Relaxed structures: Fm-3m La(100) on Fm-3m LiCl(100)

1 cell of La(100) on 1 of LiCl(100), with [01-1] along [011]; the film is strained by −3.3% and −3.3% in the plane and +7.0% along its normal. The learned potential PET-MAD placed the film on the substrate, for up to three pairs of terminations. DFT then relaxed up to 6 Å on each side of the interface, with the rest of the substrate held and the rest of the film rigid, and the same atoms of each slab alone.

The interface (Cl8La5Li8), relaxed in r2SCAN+rVV10:
21
Lattice="3.5939 0 0 0 3.5939 0 0 0 44.8" pbc="T T F"
Cl 0.003 3.591 6.514
Li 1.8 1.8 6.691
Li 0.009 0.006 9.055
Cl 1.797 1.794 9.121
Cl 0 0 11.64
Li 1.797 1.797 11.64
Li 0 0 14.181
Cl 1.797 1.797 14.181
Cl 0 0 16.722
Li 1.797 1.797 16.722
Li 0 0 19.264
Cl 1.797 1.797 19.264
Cl 0.002 0 21.816
Li 1.799 1.798 21.8
Li 0.003 0.001 24.413
Cl 1.8 1.798 24.36
La 1.801 1.799 27.423
La 0.005 0.003 30.074
La 1.804 1.795 32.791
La 0.014 3.583 35.703
La 1.806 1.778 38.135

The strained slab of Fm-3m La(100) alone (La5), relaxed in r2SCAN+rVV10:
5
Lattice="3.5939 0 0 0 3.5939 0 0 0 24" pbc="T T F"
La 1.78 1.808 6.779
La 3.582 0.013 9.309
La 1.784 1.806 12.005
La 3.588 0 14.918
La 1.786 1.789 17.349
